Relaxed structures: P63/mmc TaS2(0001) on P63/mmc Nb2AlC(0001)

13 cells of TaS2(0001) on 16 of Nb2AlC(0001), with [2-750] along [11-20]; the film is strained by +3.4% and +3.4% in the plane and −0.9% along its normal. The learned potential PET-MAD placed the film on the substrate, for up to three pairs of terminations. DFT then relaxed up to 6 Å on each side of the interface, with the rest of the substrate held and the rest of the film rigid, and the same atoms of each slab alone.

The interface (32 Al, 32 C, 64 Nb, 52 S and 26 Ta atoms), relaxed in r2SCAN+rVV10:
206
Lattice="12.3864 0 0 -6.1932 10.7269 0 0 0 35.84" pbc="T T F"
Al 0.005 1.786 6.509
Al 3.101 1.786 6.509
Al 6.198 1.786 6.509
Al 9.294 1.786 6.509
Al -1.544 4.467 6.509
Al 1.553 4.467 6.509
Al 4.649 4.467 6.509
Al 7.746 4.467 6.509
Al -3.092 7.149 6.509
Al 0.005 7.149 6.509
Al 3.101 7.149 6.509
Al 6.198 7.149 6.509
Al -4.64 9.831 6.509
Al -1.544 9.831 6.509
Al 1.553 9.831 6.509
Al 4.65 9.831 6.509
Nb 1.547 0.892 8.724
Nb 4.644 0.892 8.724
Nb 7.74 0.892 8.724
Nb 10.837 0.892 8.724
Nb -0.001 3.574 8.724
Nb 3.095 3.574 8.724
Nb 6.192 3.574 8.724
Nb 9.289 3.574 8.724
Nb -1.55 6.255 8.724
Nb 1.547 6.255 8.724
Nb 4.644 6.255 8.724
Nb 7.74 6.255 8.724
Nb -3.098 8.937 8.724
Nb -0.001 8.937 8.724
Nb 3.095 8.937 8.724
Nb 6.192 8.937 8.724
C -0.001 0 9.961
C 3.096 0 9.961
C 6.192 0 9.961
C 9.289 0 9.961
C -1.549 2.682 9.961
C 1.547 2.682 9.961
C 4.644 2.682 9.961
C 7.741 2.682 9.961
C -3.097 5.364 9.961
C -0.001 5.364 9.961
C 3.096 5.364 9.961
C 6.192 5.364 9.961
C -4.646 8.045 9.961
C -1.549 8.045 9.961
C 1.547 8.045 9.961
C 4.644 8.045 9.961
Nb 0 1.788 11.214
Nb 3.097 1.788 11.214
Nb 6.193 1.788 11.214
Nb 9.29 1.788 11.214
Nb -1.548 4.47 11.214
Nb 1.548 4.47 11.214
Nb 4.645 4.47 11.214
Nb 7.742 4.47 11.214
Nb -3.097 7.151 11.214
Nb 0 7.151 11.214
Nb 3.097 7.151 11.214
Nb 6.193 7.151 11.214
Nb -4.645 9.833 11.214
Nb -1.548 9.833 11.214
Nb 1.548 9.833 11.214
Nb 4.645 9.833 11.214
Al 1.548 0.894 13.444
Al 4.645 0.894 13.444
Al 7.741 0.894 13.444
Al 10.838 0.894 13.444
Al 0 3.576 13.444
Al 3.097 3.576 13.444
Al 6.193 3.576 13.444
Al 9.29 3.576 13.444
Al -1.548 6.257 13.444
Al 1.548 6.257 13.444
Al 4.645 6.257 13.444
Al 7.742 6.257 13.444
Al -3.097 8.939 13.444
Al 0 8.939 13.444
Al 3.097 8.939 13.444
Al 6.193 8.939 13.444
Nb -0.002 1.787 15.636
Nb 3.119 1.76 15.672
Nb 6.183 1.788 15.704
Nb 9.264 1.806 15.66
Nb -1.544 4.506 15.671
Nb 1.568 4.482 15.667
Nb 4.657 4.468 15.704
Nb 7.732 4.494 15.7
Nb -3.095 7.149 15.706
Nb 6.172 7.141 15.698
Nb 0.003 7.174 15.724
Nb 3.088 7.164 15.71
Nb -4.649 9.806 15.661
Nb -1.538 9.81 15.72
Nb 1.52 9.833 15.722
Nb 4.604 9.828 15.671
C 9.267 0.02 16.927
C 1.55 2.685 16.873
C 4.637 2.683 16.948
C 7.714 2.71 16.941
C 10.832 2.683 16.872
C -3.093 5.356 16.948
C 0.03 5.375 16.927
C 3.134 5.371 16.947
C 7.73 8.007 16.942
C 4.649 8.053 16.95
C -3.103 10.698 16.929
C 6.193 10.723 16.873
C 6.176 0.005 16.986
C 6.192 5.364 16.972
C -1.541 8.029 16.999
C 1.558 8.058 16.997
Nb 1.55 0.914 18.065
Nb 7.739 0.913 18.133
Nb 10.859 0.884 18.059
Nb 9.293 3.534 18.088
Nb -0.02 3.563 18.058
Nb 3.062 3.588 18.093
Nb 1.572 6.242 18.14
Nb -3.109 8.923 18.142
Nb 6.23 8.96 18.083
Nb 4.618 0.893 18.177
Nb 6.151 3.568 18.184
Nb -1.528 6.223 18.185
Nb 7.773 6.22 18.184
Nb 4.67 6.299 18.186
Nb 3.115 8.965 18.18
Nb 0.001 8.94 18.301
S 6.192 5.382 20.242
S 0.359 7.025 20.212
S -1.866 9.605 20.218
S 1.484 10.245 20.221
S 5.297 2.136 20.306
S -2.95 6.245 20.302
S 3.818 7.775 20.313
S 8.6 2.912 20.382
S -0.496 3.727 20.446
S 2.839 4.548 20.367
S 7.117 8.71 20.38
S 10.955 0.438 20.454
S 1.9 1.272 20.451
Ta 7.154 1.481 21.837
Ta 2.324 6.495 21.84
Ta -3.307 8.185 21.833
Ta -0.006 8.96 21.78
Ta 3.858 0.754 21.858
Ta 1.414 3.209 21.938
Ta 4.76 4.025 21.893
Ta 8.084 4.833 21.899
Ta -1.028 5.684 21.853
Ta 5.719 7.3 21.899
Ta 3.343 9.721 21.862
Ta -5.711 10.615 21.945
Ta 10.465 2.354 21.953
S 0.427 7.056 23.309
S -1.874 9.536 23.312
S 1.424 10.291 23.313
S 10.926 0.396 23.418
S 1.947 1.27 23.41
S 5.277 2.097 23.358
S 8.526 2.899 23.384
S -0.504 3.783 23.414
S 2.861 4.602 23.38
S 6.187 5.384 23.359
S -2.898 6.252 23.356
S 3.791 7.816 23.361
S 7.17 8.664 23.379
S 5.699 0.163 26.287
S 9.034 0.988 26.287
S -0.017 1.813 26.287
S 3.317 2.638 26.287
S 6.652 3.463 26.287
S -2.399 4.288 26.287
S 0.935 5.114 26.287
S 4.27 5.939 26.287
S 7.605 6.764 26.287
S -1.447 7.589 26.287
S 1.888 8.414 26.287
S 5.223 9.239 26.287
S -3.828 10.065 26.287
Ta 3.794 0.711 27.795
Ta 7.128 1.536 27.795
Ta 10.463 2.361 27.795
Ta 1.412 3.186 27.795
Ta 4.746 4.011 27.795
Ta 8.081 4.837 27.795
Ta -0.97 5.662 27.795
Ta 2.364 6.487 27.795
Ta 5.699 7.312 27.795
Ta -3.352 8.137 27.795
Ta -0.018 8.962 27.795
Ta 3.317 9.788 27.795
Ta -5.734 10.613 27.795
S 5.696 0.157 29.32
S 9.031 0.982 29.32
S -0.021 1.807 29.32
S 3.314 2.632 29.32
S 6.649 3.457 29.32
S -2.403 4.282 29.32
S 0.932 5.108 29.32
S 4.267 5.933 29.32
S 7.602 6.758 29.32
S -1.45 7.583 29.32
S 1.885 8.408 29.32
S 5.22 9.233 29.32
S -3.832 10.059 29.32

The strained slab of P63/mmc TaS2(0001) alone (52 S and 26 Ta atoms), relaxed in r2SCAN+rVV10:
78
Lattice="12.3864 0 0 -6.1932 10.7269 0 0 0 22.4" pbc="T T F"
S 10.949 0.426 6.666
S 1.899 1.251 6.666
S 5.234 2.077 6.666
S 8.567 2.901 6.667
S -0.483 3.727 6.666
S 2.85 4.552 6.667
S 6.186 5.377 6.667
S -2.866 6.203 6.667
S 0.468 7.026 6.667
S 3.804 7.851 6.666
S 7.139 8.678 6.666
S -1.913 9.503 6.667
S 1.423 10.329 6.666
Ta 3.797 0.699 8.191
Ta 7.13 1.522 8.192
Ta 10.468 2.35 8.191
Ta 1.415 3.172 8.192
Ta 4.748 3.998 8.191
Ta 8.086 4.825 8.191
Ta -0.968 5.649 8.192
Ta 2.367 6.478 8.192
Ta 5.703 7.302 8.191
Ta -3.349 8.125 8.192
Ta -0.012 8.95 8.191
Ta 3.32 9.773 8.192
Ta -5.732 10.601 8.191
S 10.947 0.427 9.709
S 1.896 1.252 9.709
S 5.231 2.078 9.71
S 8.565 2.902 9.709
S -0.486 3.728 9.709
S 2.848 4.554 9.708
S 6.184 5.378 9.708
S -2.868 6.204 9.71
S 0.466 7.028 9.709
S 3.802 7.853 9.71
S 7.137 8.68 9.709
S -1.915 9.505 9.708
S 1.42 10.329 9.709
S 5.697 0.165 12.701
S 9.031 0.99 12.701
S -0.02 1.815 12.701
S 3.315 2.64 12.701
S 6.649 3.466 12.701
S -2.402 4.291 12.701
S 0.933 5.116 12.701
S 4.268 5.941 12.701
S 7.602 6.766 12.701
S -1.449 7.591 12.701
S 1.886 8.416 12.701
S 5.22 9.242 12.701
S -3.831 10.067 12.701
Ta 3.791 0.713 14.209
Ta 7.126 1.538 14.209
Ta 10.46 2.363 14.209
Ta 1.409 3.189 14.209
Ta 4.744 4.014 14.209
Ta 8.078 4.839 14.209
Ta -0.973 5.664 14.209
Ta 2.362 6.489 14.209
Ta 5.697 7.314 14.209
Ta -3.355 8.139 14.209
Ta -0.02 8.965 14.209
Ta 3.314 9.79 14.209
Ta -5.737 10.615 14.209
S 5.693 0.159 15.734
S 9.028 0.984 15.734
S -0.023 1.809 15.734
S 3.312 2.634 15.734
S 6.646 3.46 15.734
S -2.405 4.285 15.734
S 0.93 5.11 15.734
S 4.264 5.935 15.734
S 7.599 6.76 15.734
S -1.452 7.585 15.734
S 1.882 8.41 15.734
S 5.217 9.236 15.734
S -3.834 10.061 15.734
